Relaxed structures from a DFT study of these cases:
- bis(diethylamino)silane adsorbed on a full inhibitor layer of (dimethylamino)trimethylsilane (bound by SiMe3(NMe2) + H* → SiC3H9* + C2H7N; 2.8 per nm²) on amorphous SiO2 with 4.1 OH per nm²
- the reaction O-H* + SiH2(NEt2)2 → O-SiH2(NEt2)* + HNEt2 (SiH2(NEt2)2 = bis(diethylamino)silane) at a full inhibitor layer of (dimethylamino)trimethylsilane (bound by SiMe3(NMe2) + H* → SiC3H9* + C2H7N; 2.8 per nm²) on amorphous SiO2 with 4.1 OH per nm²
- the reaction O-[C3H9Si]* + SiH2(NEt2)2 → O-SiH2(NEt2)* + [C3H9Si]NEt2 (SiH2(NEt2)2 = bis(diethylamino)silane) at a full inhibitor layer of (dimethylamino)trimethylsilane (bound by SiMe3(NMe2) + H* → SiC3H9* + C2H7N; 2.8 per nm²) on amorphous SiO2 with 4.1 OH per nm²
- bis(diethylamino)silane adsorbed on a full inhibitor layer of (dimethylamino)trimethylsilane (bound by SiMe3(NMe2) + H* → SiC3H9* + C2H7N; 2.8 per nm²), less one molecule per cell, on amorphous SiO2 with 4.1 OH per nm²
- the reaction O-H* + SiH2(NEt2)2 → O-SiH2(NEt2)* + HNEt2 (SiH2(NEt2)2 = bis(diethylamino)silane) at a full inhibitor layer of (dimethylamino)trimethylsilane (bound by SiMe3(NMe2) + H* → SiC3H9* + C2H7N; 2.8 per nm²), less one molecule per cell, on amorphous SiO2 with 4.1 OH per nm²
- the reaction O-[C3H9Si]* + SiH2(NEt2)2 → O-SiH2(NEt2)* + [C3H9Si]NEt2 (SiH2(NEt2)2 = bis(diethylamino)silane) at a full inhibitor layer of (dimethylamino)trimethylsilane (bound by SiMe3(NMe2) + H* → SiC3H9* + C2H7N; 2.8 per nm²), less one molecule per cell, on amorphous SiO2 with 4.1 OH per nm²

They can include metastable forms and reference structures, such as a clean host or a free molecule. Learned potentials proposed many of the starting structures, and made any amorphous part.

A slab (C20H66N2O60Si34), relaxed in r2SCAN+rVV10 with the first 34 atoms held:
182
Lattice="12.0481 0 0 -0.1842 12.0409 0 0 0 32.5" pbc="T T F"
H 6.495 8.504 6
H 1.397 2.37 6.221
H 5.891 4.253 6.189
H 11.44 11.547 6.236
O 0.269 11.591 6.618
O 0.771 2.226 6.933
O 8.161 3.645 7.092
H 10.633 4.226 7.212
Si 6.606 3.958 7.436
Si 6.571 8.685 7.449
Si 0.771 0.764 7.654
O 7.192 10.182 7.744
H 2.94 4.14 7.884
Si 9.444 3.98 8.027
O 5.941 2.668 8.148
O 7.549 7.546 8.092
O 5.076 8.57 8.086
O 2.237 0.405 8.21
O 6.488 5.182 8.481
O 9.145 0.083 8.704
O 11.695 0.874 8.784
O 9.067 5.368 8.81
O 3.884 10.753 8.875
O 9.703 2.679 8.951
Si 7.654 6.183 8.968
Si 7.948 10.878 9.001
Si 3.326 0.06 9.347
Si 10.2 1.178 9.301
Si 4.285 9.267 9.312
O 8.806 9.659 9.647
O 2.968 8.441 9.835
O 6.863 11.426 10.101
O 5.329 9.28 10.562
O 2.308 11.819 10.685
Si 3.011 4.297 9.328
O 3.025 5.893 9.455
O 4.472 1.162 9.663
Si 5.359 2.516 9.658
O 4.376 3.742 9.991
O 1.798 3.597 10.147
O 7.295 6.454 10.516
Si 2.855 7.017 10.571
O 6.549 2.64 10.758
O 10.34 1.099 10.91
Si 9.212 9.487 11.213
O 1.412 6.766 11.272
O 10.685 10.04 11.506
O 11.748 3.26 11.574
O 4.143 7.03 11.575
Si 1.316 3.311 11.671
O 9.019 7.967 11.699
Si 7.11 11.478 11.72
O 9.05 3.178 11.77
Si 10.459 2.361 11.937
Si 7.681 7.085 11.938
Si 4.979 8.396 11.911
Si 7.602 2.465 11.972
Si 2.005 0.288 12.132
O 7.897 0.88 12.076
O 8.196 10.367 12.095
O 1.984 1.92 12.212
O 0.323 11.826 12.397
O 6.422 7.975 12.517
O 1.744 4.565 12.638
Si 1.192 6.102 12.745
Si 11.38 10.641 12.839
O 5.909 11.225 12.783
O 4.004 9.245 12.871
O 7.988 5.973 13.053
O 2.77 11.615 13.237
O 10.705 1.858 13.445
O 7.055 2.881 13.441
O 11.743 6.063 13.366
O 0.171 9.377 13.407
O 1.946 7.202 13.689
Si 3.365 10.276 13.94
O 10.315 11.317 13.88
Si 1.131 8.467 14.349
Si 5.919 11.338 14.427
Si 10.203 0.765 14.527
Si 8.324 6.224 14.632
O 9.736 7.022 14.732
O 6.072 0.861 14.813
O 8.657 1.179 14.836
Si 7.242 1.969 14.786
H 4.107 3.175 14.796
H 4.841 4.785 14.813
H 6.731 7.779 14.751
O 2.273 9.493 14.843
Si 11.252 6.497 14.876
H 1.916 1.04 14.966
O 4.521 10.728 14.958
O 7.124 10.564 15.148
O 7.13 7.099 15.305
C 4.387 4.012 15.441
O 8.581 4.878 15.445
O 0.129 7.754 15.405
H 1.362 2.541 15.705
H 7.896 4.238 15.708
O 10.974 0.859 15.927
C 1.668 1.512 15.918
H 3.465 4.426 15.861
O 11.42 5.276 15.897
O 6.97 2.927 16.065
H 0.12 10.263 16.079
H 9.942 10.17 16.166
H 9.217 8.581 16.346
H 2.584 1.542 16.51
Si 0.314 0.601 16.807
Si 5.551 3.492 16.794
C 9.239 9.586 16.759
Si 7.578 10.382 16.756
H 3.723 7.049 17.008
H 3.377 8.781 17.049
C 0.439 10.814 16.961
H 6.12 8.406 17.136
H 1.498 10.605 17.127
H 10.186 2.774 17.188
H 2.066 7.623 17.247
H 8.739 0.58 17.306
H 4.682 1.216 17.311
H 6.458 5.759 17.264
Si 11.153 5.055 17.525
C 3.113 7.82 17.49
H 6.992 0.585 17.562
C 6.285 9.367 17.624
C 7.71 12.02 17.642
H 8.981 3.947 17.707
H 5.332 9.902 17.663
C 10.011 3.623 17.848
H 1.329 3.977 17.764
H 9.622 9.531 17.781
H -0.12 10.409 17.807
C 4.852 2.142 17.865
C 6.054 4.933 17.853
H 9.324 6.675 17.868
H 10.882 7.498 17.971
H 1.409 5.699 18.119
C 10.351 6.582 18.232
H 3.896 2.459 18.292
C 0.805 4.8 18.257
H 5.181 5.31 18.394
C 0.112 1.211 18.551
H 6.799 4.64 18.598
H 5.522 1.922 18.699
H 0.116 2.291 18.661
H 6.597 9.175 18.655
H 3.333 11.185 18.741
H 7.859 11.803 18.705
H 10.116 3.276 18.879
H 11.239 0.824 18.994
C 3.344 7.842 18.996
H 0.734 7.864 19.016
H 0.948 0.809 19.134
H 4.387 8.101 19.197
H 0.765 4.582 19.328
H 10.307 6.516 19.323
H 3.192 6.839 19.416
H 5.516 11.557 19.507
N 2.485 8.79 19.702
C 1.123 8.33 19.929
Si 2.987 10.404 19.968
H 0.485 9.196 20.121
H 1.796 11.023 20.622
C 5.536 11.358 20.581
H 6.482 10.835 20.776
N 4.421 10.481 20.899
H 1.662 6.491 20.96
H 4.801 1.207 21.091
H 6.574 1.251 21.06
C 1.01 7.356 21.096
H -0.014 6.987 21.197
C 5.706 0.645 21.333
H 4.906 7.791 21.469
H 6.361 8.744 21.782
H 1.293 7.847 22.03
C 5.352 8.528 22.138
C 4.499 9.791 22.181
H 5.733 0.497 22.414
H 3.485 9.525 22.497
H 4.885 10.475 22.947
H 5.436 8.083 23.133

A slab (C20H66N2O60Si34), relaxed in r2SCAN+rVV10 with the first 34 atoms held:
182
Lattice="12.0481 0 0 -0.1842 12.0409 0 0 0 32.5" pbc="T T F"
H 6.495 8.504 6
H 1.397 2.37 6.221
H 5.891 4.253 6.189
H 11.44 11.547 6.236
O 0.269 11.591 6.618
O 0.771 2.226 6.933
O 8.161 3.645 7.092
H 10.633 4.226 7.212
Si 6.606 3.958 7.436
Si 6.571 8.685 7.449
Si 0.771 0.764 7.654
O 7.192 10.182 7.744
H 2.94 4.14 7.884
Si 9.444 3.98 8.027
O 5.941 2.668 8.148
O 7.549 7.546 8.092
O 5.076 8.57 8.086
O 2.237 0.405 8.21
O 6.488 5.182 8.481
O 9.145 0.083 8.704
O 11.695 0.874 8.784
O 9.067 5.368 8.81
O 3.884 10.753 8.875
O 9.703 2.679 8.951
Si 7.654 6.183 8.968
Si 7.948 10.878 9.001
Si 3.326 0.06 9.347
Si 10.2 1.178 9.301
Si 4.285 9.267 9.312
O 8.806 9.659 9.647
O 2.968 8.441 9.835
O 6.863 11.426 10.101
O 5.329 9.28 10.562
O 2.308 11.819 10.685
Si 3.006 4.3 9.327
O 3.004 5.895 9.462
O 4.467 1.165 9.663
Si 5.351 2.521 9.653
O 4.373 3.75 9.986
O 1.798 3.588 10.141
O 7.299 6.456 10.516
Si 2.842 7.021 10.579
O 6.543 2.648 10.747
O 10.335 1.106 10.909
Si 9.217 9.495 11.214
O 1.399 6.77 11.285
O 10.689 10.043 11.526
O 11.744 3.272 11.551
O 4.136 7.029 11.577
Si 1.312 3.309 11.663
O 9.022 7.975 11.699
Si 7.113 11.485 11.72
O 9.037 3.195 11.751
Si 10.448 2.384 11.917
Si 7.686 7.089 11.937
Si 4.98 8.392 11.907
Si 7.592 2.476 11.96
Si 2.009 0.287 12.137
O 7.893 0.893 12.064
O 8.205 10.38 12.095
O 1.984 1.922 12.211
O 0.323 11.84 12.396
O 6.421 7.969 12.518
O 1.736 4.563 12.633
Si 1.181 6.096 12.759
O 5.922 11.225 12.79
O 4.009 9.254 12.856
Si 11.378 10.662 12.855
O 8.007 5.979 13.049
O 2.761 11.612 13.257
O 10.691 1.901 13.428
O 7.026 2.894 13.42
O 11.745 6.042 13.416
O 0.179 9.409 13.439
O 1.934 7.198 13.696
Si 3.38 10.27 13.942
O 10.317 11.363 13.886
Si 1.137 8.472 14.359
Si 5.935 11.339 14.435
Si 10.178 0.816 14.509
Si 8.34 6.207 14.63
H 4.183 3.496 14.676
O 6.05 0.866 14.805
O 8.623 1.196 14.798
H 1.618 1.991 14.847
Si 7.209 1.985 14.766
O 9.735 7.034 14.753
H 6.705 7.718 14.791
O 2.317 9.45 14.844
H 5.024 5.041 14.864
Si 11.253 6.514 14.917
O 4.543 10.709 14.958
O 7.153 10.588 15.158
O 7.125 7.035 15.324
C 4.484 4.257 15.401
O 8.62 4.841 15.404
O 0.133 7.777 15.425
H 0.902 11.152 15.461
H 0.794 3.277 15.726
H 7.926 4.22 15.69
C 1.343 2.34 15.847
H 3.57 4.703 15.804
O 10.916 0.979 15.918
O 6.946 2.943 16.046
O 11.405 5.328 15.983
H 9.5 8.83 16.182
H 10.107 10.482 16.224
H 2.272 2.551 16.378
C 0.917 11.418 16.517
Si 0.327 1.042 16.707
C 9.425 9.782 16.704
Si 7.693 10.429 16.743
Si 5.535 3.547 16.76
H 1.961 11.394 16.84
H 3.543 8.68 16.925
H 4.413 1.34 17.021
H 4.051 7.002 17.144
H 2.333 7.411 17.103
H 0.374 10.639 17.059
H 6.49 8.298 17.2
H 8.628 0.719 17.27
H 10.054 2.889 17.253
C 3.313 7.75 17.446
H 6.597 5.683 17.455
C 7.874 0.025 17.64
H 6.902 0.52 17.607
Si 11.065 5.154 17.607
C 6.533 9.291 17.647
C 4.687 2.169 17.677
H 9.768 9.637 17.733
H 5.524 9.71 17.655
H 8.875 4.089 17.762
H 9.258 6.84 17.807
C 9.895 3.741 17.914
H 1.207 4.053 18.039
C 6.088 4.856 17.957
H 10.839 7.596 18.022
H 3.775 2.541 18.154
C 10.252 6.705 18.242
H 0.761 8.605 18.236
H 1.3 5.798 18.25
C 0.675 4.921 18.432
C 0.049 1.337 18.522
H 5.326 1.776 18.471
H 5.218 5.271 18.475
H 3.794 11.16 18.477
H 6.756 4.443 18.717
H 6.853 9.184 18.688
H 7.917 11.865 18.692
H 11.912 2.37 18.801
H 11.251 0.737 18.869
H 9.976 3.39 18.946
C 3.35 7.962 18.956
H 0.936 0.995 19.064
H 10.129 6.641 19.328
H 4.369 8.219 19.256
C 1.046 8.662 19.298
N 2.453 9.014 19.439
H 0.578 4.797 19.513
H 3.098 7.025 19.474
H 0.018 10.565 19.567
H 5.815 11.37 19.584
H 0.926 7.644 19.694
Si 3.137 10.569 19.681
H 11.122 9.132 19.977
C 0.071 9.574 20.019
H 2.019 11.46 20.082
C 5.638 11.255 20.655
N 4.412 10.493 20.824
H 4.985 1.195 20.894
H 6.488 10.678 21.045
H 6.741 1.123 21.118
H 0.346 9.697 21.068
C 5.802 0.596 21.304
H 4.618 7.843 21.653
C 4.2 9.907 22.141
H 6.037 8.747 22.188
C 4.967 8.606 22.349
H 3.13 9.712 22.268
H 5.664 0.535 22.384
H 4.474 10.628 22.922
H 4.83 8.233 23.367

A slab (C20H66N2O60Si34), relaxed in r2SCAN+rVV10 with the first 34 atoms held:
182
Lattice="12.0481 0 0 -0.1842 12.0409 0 0 0 32.5" pbc="T T F"
H 6.495 8.504 6
H 1.397 2.37 6.221
H 5.891 4.253 6.189
H 11.44 11.547 6.236
O 0.269 11.591 6.618
O 0.771 2.226 6.933
O 8.161 3.645 7.092
H 10.633 4.226 7.212
Si 6.606 3.958 7.436
Si 6.571 8.685 7.449
Si 0.771 0.764 7.654
O 7.192 10.182 7.744
H 2.94 4.14 7.884
Si 9.444 3.98 8.027
O 5.941 2.668 8.148
O 7.549 7.546 8.092
O 5.076 8.57 8.086
O 2.237 0.405 8.21
O 6.488 5.182 8.481
O 9.145 0.083 8.704
O 11.695 0.874 8.784
O 9.067 5.368 8.81
O 3.884 10.753 8.875
O 9.703 2.679 8.951
Si 7.654 6.183 8.968
Si 7.948 10.878 9.001
Si 3.326 0.06 9.347
Si 10.2 1.178 9.301
Si 4.285 9.267 9.312
O 8.806 9.659 9.647
O 2.968 8.441 9.835
O 6.863 11.426 10.101
O 5.329 9.28 10.562
O 2.308 11.819 10.685
Si 3.012 4.297 9.328
O 3.028 5.893 9.454
O 4.472 1.161 9.663
Si 5.359 2.515 9.658
O 4.376 3.74 9.992
O 1.798 3.597 10.146
O 7.296 6.453 10.516
Si 2.856 7.017 10.571
O 6.55 2.639 10.757
O 10.34 1.099 10.91
Si 9.212 9.488 11.212
O 1.412 6.764 11.27
O 10.685 10.042 11.506
O 11.748 3.261 11.573
O 4.144 7.029 11.575
Si 1.317 3.311 11.671
O 9.021 7.968 11.699
Si 7.11 11.478 11.72
O 9.051 3.178 11.771
Si 10.459 2.36 11.937
Si 7.683 7.084 11.939
Si 4.98 8.396 11.911
Si 7.602 2.464 11.972
Si 2.006 0.287 12.133
O 7.898 0.879 12.077
O 8.195 10.367 12.094
O 1.984 1.92 12.212
O 0.326 11.822 12.401
O 6.424 7.975 12.517
O 1.747 4.565 12.638
Si 1.193 6.101 12.744
Si 11.377 10.639 12.841
O 5.908 11.225 12.783
O 4.005 9.244 12.872
O 7.992 5.973 13.053
O 2.776 11.617 13.236
O 10.706 1.857 13.446
O 7.053 2.881 13.44
O 11.744 6.062 13.364
O 0.162 9.372 13.411
O 1.947 7.203 13.687
Si 3.365 10.276 13.941
O 10.311 11.317 13.881
Si 1.13 8.465 14.35
Si 5.919 11.338 14.427
Si 10.202 0.765 14.53
Si 8.326 6.224 14.632
O 9.74 7.019 14.734
H 6.738 7.786 14.748
O 6.071 0.861 14.813
O 8.656 1.183 14.838
Si 7.24 1.971 14.786
H 4.094 3.129 14.789
H 4.815 4.744 14.775
O 2.27 9.496 14.841
Si 11.255 6.492 14.877
H 1.924 1.01 14.982
O 4.521 10.726 14.959
O 7.125 10.564 15.146
O 7.133 7.103 15.302
C 4.369 3.98 15.418
O 8.578 4.877 15.445
O 0.133 7.747 15.407
H 1.361 2.516 15.702
H 7.888 4.241 15.709
H 3.445 4.394 15.832
O 10.974 0.855 15.93
C 1.668 1.49 15.928
O 11.424 5.266 15.892
O 6.963 2.931 16.062
H 0.113 10.247 16.081
H 9.934 10.147 16.173
H 9.193 8.566 16.35
H 2.581 1.53 16.524
Si 0.309 0.585 16.814
Si 5.536 3.492 16.78
C 9.224 9.569 16.764
Si 7.57 10.378 16.756
H 3.69 7.038 16.98
C 0.42 10.797 16.968
H 6.101 8.412 17.126
H 3.365 8.773 17.05
H 10.19 2.767 17.189
H 6.411 5.778 17.222
H 2.043 7.629 17.248
H 1.475 10.583 17.152
H 8.747 0.568 17.298
H 4.682 1.217 17.326
Si 11.166 5.044 17.523
C 3.095 7.809 17.48
H 7.001 0.588 17.564
C 6.267 9.371 17.617
C 7.715 12.016 17.64
H 8.989 3.946 17.704
H 5.317 9.909 17.653
C 10.017 3.618 17.848
H 1.333 3.945 17.754
C 6.02 4.953 17.821
H 9.604 9.509 17.787
H -0.155 10.396 17.805
C 4.851 2.15 17.869
H 9.346 6.668 17.881
H 10.906 7.49 17.951
H 1.433 5.67 18.089
C 0.822 4.778 18.243
C 10.378 6.577 18.23
H 3.896 2.467 18.297
H 5.141 5.323 18.357
C 0.11 1.189 18.562
H 6.768 4.68 18.569
H 6.571 9.175 18.649
H 5.527 1.943 18.701
H 0.13 2.269 18.679
H 7.867 11.799 18.702
H 3.307 11.197 18.791
H 10.117 3.271 18.879
H 11.23 0.812 19.001
H 0.74 7.844 19.048
C 3.345 7.809 18.983
H 0.939 0.77 19.142
H 4.393 8.055 19.173
H 0.789 4.573 19.316
H 10.35 6.525 19.322
H 3.186 6.804 19.394
H 5.516 11.563 19.466
N 2.506 8.76 19.709
C 1.143 8.31 19.954
Si 3.022 10.365 20.002
H 0.513 9.181 20.152
C 5.567 11.346 20.535
H 6.541 10.868 20.703
H 1.86 10.962 20.723
N 4.506 10.403 20.854
H 6.514 1.271 21.038
H 1.666 6.459 20.969
H 4.748 1.138 21.096
C 1.038 7.338 21.124
C 5.683 0.616 21.313
H 0.009 6.993 21.253
H 5.239 7.75 21.309
H 6.606 8.813 21.659
H 1.357 7.822 22.05
C 5.621 8.496 22.007
C 4.66 9.675 22.108
H 5.736 0.451 22.391
H 3.678 9.306 22.419
H 4.993 10.358 22.899
H 5.753 8.019 22.982

A slab (C12H44O60Si33), relaxed in r2SCAN+rVV10 with the first 34 atoms held:
149
Lattice="12.0481 0 0 -0.1842 12.0409 0 0 0 27.5" pbc="T T F"
H 6.495 8.504 6
H 1.397 2.37 6.221
H 5.891 4.253 6.189
H 11.44 11.547 6.235
O 0.269 11.591 6.618
O 0.771 2.226 6.933
O 8.161 3.645 7.092
H 10.633 4.226 7.212
Si 6.606 3.958 7.436
Si 6.571 8.685 7.449
Si 0.771 0.764 7.654
O 7.192 10.182 7.743
H 2.94 4.14 7.884
Si 9.444 3.98 8.027
O 5.941 2.668 8.148
O 7.549 7.546 8.092
O 5.076 8.57 8.086
O 2.237 0.405 8.21
O 6.488 5.182 8.481
O 9.145 0.083 8.704
O 11.695 0.874 8.784
O 9.067 5.368 8.81
O 3.884 10.753 8.875
O 9.703 2.679 8.951
Si 7.654 6.183 8.968
Si 7.948 10.878 9
Si 3.326 0.06 9.347
Si 10.2 1.178 9.301
Si 4.285 9.267 9.312
O 8.806 9.659 9.647
O 2.968 8.441 9.835
O 6.863 11.426 10.101
O 5.329 9.28 10.562
O 2.308 11.819 10.685
Si 3.008 4.298 9.328
O 3.025 5.894 9.454
O 4.472 1.161 9.663
Si 5.357 2.517 9.658
O 4.372 3.741 9.991
O 1.793 3.604 10.15
O 7.297 6.457 10.514
Si 2.856 7.018 10.57
O 6.546 2.644 10.76
O 10.334 1.097 10.91
Si 9.21 9.491 11.215
O 1.412 6.769 11.27
O 10.681 10.046 11.51
O 11.748 3.25 11.583
O 4.143 7.029 11.575
Si 1.316 3.313 11.675
O 9.02 7.971 11.703
Si 7.107 11.48 11.718
O 9.049 3.178 11.767
Si 10.454 2.356 11.94
Si 7.687 7.08 11.94
Si 4.981 8.393 11.912
Si 7.6 2.467 11.973
Si 1.999 0.295 12.128
O 7.892 0.882 12.076
O 8.194 10.371 12.097
O 1.998 1.927 12.212
O 0.305 11.862 12.376
O 6.421 7.962 12.523
O 1.734 4.571 12.642
Si 1.185 6.11 12.743
Si 11.387 10.659 12.83
O 5.9 11.225 12.772
O 4.007 9.239 12.878
O 8.006 5.956 13.039
O 2.744 11.596 13.234
O 10.686 1.852 13.449
O 7.054 2.881 13.444
O 11.732 6.087 13.355
O 0.223 9.413 13.371
O 1.942 7.205 13.691
Si 3.36 10.27 13.943
O 10.332 11.312 13.899
Si 1.139 8.485 14.337
Si 5.909 11.338 14.415
Si 10.187 0.76 14.534
Si 8.339 6.162 14.625
O 9.726 7.001 14.749
H 6.676 7.631 14.737
O 6.058 0.861 14.799
O 8.634 1.147 14.83
Si 7.236 1.961 14.784
H 4.155 3.159 14.753
H 4.886 4.769 14.774
Si 11.258 6.526 14.871
O 2.291 9.479 14.87
H 1.973 0.869 15.02
O 4.509 10.743 14.952
O 7.101 10.543 15.134
O 7.113 6.988 15.306
C 4.419 4.001 15.398
O 8.638 4.802 15.402
O 0.106 7.809 15.379
H 1.288 2.428 15.476
H 7.954 4.188 15.725
H 3.488 4.416 15.793
O 10.929 0.885 15.946
C 1.637 1.468 15.868
O 11.505 5.331 15.905
H 0.051 10.29 16.049
O 6.979 2.902 16.077
H 9.813 9.963 16.208
H 2.513 1.652 16.491
H 9.033 8.419 16.509
Si 0.276 0.609 16.802
Si 5.551 3.484 16.778
C 9.087 9.452 16.843
Si 7.449 10.298 16.761
H 5.901 8.368 16.981
C 0.354 10.817 16.952
H 1.401 10.576 17.146
H 4.602 1.235 17.275
H 6.506 5.723 17.273
H 8.636 0.46 17.373
H 10.213 3.035 17.391
H 6.877 0.512 17.52
H 1.538 3.781 17.467
C 6.077 9.297 17.525
Si 11.509 5.159 17.558
H 5.141 9.859 17.555
C 7.571 11.925 17.665
C 4.805 2.148 17.838
C 6.054 4.914 17.849
H 1.879 5.488 17.759
H 11.802 10.414 17.77
H 9.22 4.402 17.883
H 9.467 9.466 17.867
C 10.193 3.928 18.019
C 1.203 4.665 18.012
H 11.781 7.584 18.065
H 10.088 7.094 18.169
H 3.86 2.505 18.259
H 5.174 5.321 18.355
C 11.112 6.782 18.383
C 0.095 1.241 18.542
H 0.12 2.322 18.639
H 6.76 4.596 18.62
H 6.343 9.031 18.552
H 5.461 1.897 18.675
H 7.646 11.716 18.736
H 11.211 0.88 18.984
H 0.92 0.83 19.134
H 10.276 3.618 19.064
H 1.309 4.467 19.081
H 11.201 6.674 19.468

A slab (C20H66N2O60Si34), relaxed in r2SCAN+rVV10 with the first 34 atoms held:
182
Lattice="12.0481 0 0 -0.1842 12.0409 0 0 0 32.5" pbc="T T F"
H 6.495 8.504 6
H 1.397 2.37 6.221
H 5.891 4.253 6.189
H 11.44 11.547 6.236
O 0.269 11.591 6.618
O 0.771 2.226 6.933
O 8.161 3.645 7.092
H 10.633 4.226 7.212
Si 6.606 3.958 7.436
Si 6.571 8.685 7.449
Si 0.771 0.764 7.654
O 7.192 10.182 7.744
H 2.94 4.14 7.884
Si 9.444 3.98 8.027
O 5.941 2.668 8.148
O 7.549 7.546 8.092
O 5.076 8.57 8.086
O 2.237 0.405 8.21
O 6.488 5.182 8.481
O 9.145 0.083 8.704
O 11.695 0.874 8.784
O 9.067 5.368 8.81
O 3.884 10.753 8.875
O 9.703 2.679 8.951
Si 7.654 6.183 8.968
Si 7.948 10.878 9.001
Si 3.326 0.06 9.347
Si 10.2 1.178 9.301
Si 4.285 9.267 9.312
O 8.806 9.659 9.647
O 2.968 8.441 9.835
O 6.863 11.426 10.101
O 5.329 9.28 10.562
O 2.308 11.819 10.685
Si 3.021 4.309 9.327
O 3.035 5.903 9.463
O 4.47 1.163 9.661
Si 5.36 2.514 9.654
O 4.379 3.741 9.995
O 1.795 3.629 10.142
O 7.386 6.416 10.574
Si 2.845 7.026 10.579
O 6.58 2.634 10.72
O 10.343 1.097 10.906
Si 9.181 9.479 11.223
O 1.396 6.776 11.278
O 10.659 10.058 11.443
O 11.771 3.268 11.588
O 4.115 7.046 11.601
Si 1.342 3.348 11.673
Si 7.101 11.496 11.699
O 9.082 3.19 11.778
O 9.013 7.974 11.784
Si 10.491 2.349 11.924
Si 7.616 2.464 11.945
Si 4.965 8.411 11.921
Si 7.679 7.073 12.043
Si 1.993 0.335 12.111
O 7.927 0.885 12.066
O 8.153 10.361 12.089
O 2.029 1.965 12.197
O 0.276 11.949 12.305
O 6.393 7.964 12.52
O 1.773 4.601 12.639
O 5.804 11.305 12.638
Si 11.37 10.724 12.731
Si 1.214 6.135 12.768
O 3.976 9.286 12.855
O 0.278 9.518 13.244
O 2.713 11.663 13.246
O 7.934 6.074 13.299
O 10.689 1.877 13.446
O 7.061 2.935 13.381
O 11.801 6.041 13.471
H 9.402 3.89 13.713
O 1.931 7.291 13.678
O 10.259 11.346 13.748
Si 3.358 10.334 13.921
H 4.218 2.937 14.156
Si 1.131 8.604 14.264
Si 5.887 11.417 14.277
Si 10.137 0.749 14.478
H 4.808 4.574 14.462
O 6.058 0.926 14.649
O 9.248 4.186 14.617
Si 8.632 5.686 14.73
O 8.618 1.21 14.825
Si 7.226 2.043 14.752
O 7.156 10.634 14.827
C 4.288 3.723 14.911
O 2.274 9.574 14.856
O 4.529 10.806 14.904
H 1.475 1.777 14.962
Si 11.441 6.546 15.003
O 9.852 6.724 15.006
H 3.268 4.038 15.144
H 9.546 9.253 15.115
O 0.049 8.02 15.3
H 6.289 7.89 15.475
H 0.653 3.174 15.672
O 10.909 0.705 15.865
C 1.185 2.248 15.907
O 6.799 2.907 16.033
O 0.036 5.607 16.148
O 7.751 5.737 16.092
H 3.108 6.175 16.127
C 9.31 9.521 16.143
Si 7.5 9.893 16.275
H 2.108 2.502 16.423
Si 5.188 3.161 16.444
C 6.308 8.47 16.401
H 9.89 10.414 16.391
H 1.255 11.064 16.432
H 4.192 0.84 16.527
H 2.536 7.792 16.543
H 5.306 8.877 16.558
H 9.656 8.707 16.772
Si 0.11 1.078 16.869
C 2.618 6.766 16.902
C 4.494 1.614 17.233
H 6.53 7.779 17.213
C 0.824 11.551 17.309
H 7.899 0.015 17.463
H 5.491 5.413 17.488
H 9.804 5.459 17.497
Si 0.974 6.089 17.459
Si 8.328 5.4 17.634
C 7.158 11.128 17.632
H 6.093 11.369 17.668
C 5.069 4.447 17.769
H 3.287 6.792 17.765
H 0.149 10.838 17.79
H 5.258 1.195 17.893
H 3.637 1.865 17.865
H 11.815 8.237 17.867
H 7.867 4.068 18.047
H 4.011 4.598 17.994
H 1.645 11.754 18.003
H 1.669 3.766 18.104
H 10.798 2.686 18.17
H 9.411 7.762 18.339
C 11.357 1.775 18.397
C 0.108 7.393 18.469
C 1.21 4.63 18.584
H 7.439 10.743 18.615
H 5.549 4.087 18.68
H 10.649 1.032 18.776
H 7.933 8.576 18.799
N 7.918 6.463 18.916
H 0.253 4.316 19.003
H 11.305 6.97 19.003
H 5.188 7.036 19.059
C 8.598 7.744 19.063
H 0.023 1.994 19.193
H 0.806 7.782 19.217
H 8.56 2.051 19.42
H 1.852 4.934 19.416
H 7.012 1.265 19.59
H 6.648 5.124 19.876
C 6.954 6.164 19.971
C 5.746 7.092 19.993
H 6.04 8.134 20.144
C 7.857 1.659 20.161
H 8.631 11.761 20.277
H 9.23 4.624 20.354
C 9.181 8.008 20.447
H 9.825 8.889 20.4
H 10.133 3.147 20.706
H 5.075 6.818 20.811
H 9.782 7.165 20.791
C 8.515 0.528 20.948
N 7.351 2.782 20.949
H 7.464 6.223 20.94
C 9.529 3.94 21.151
H 8.408 8.203 21.192
H 9.411 0.865 21.472
H 6.543 2.473 21.478
H 7.827 0.111 21.689
C 8.313 3.383 21.872
H 10.165 4.483 21.853
H 7.792 4.196 22.387
H 8.65 2.683 22.654
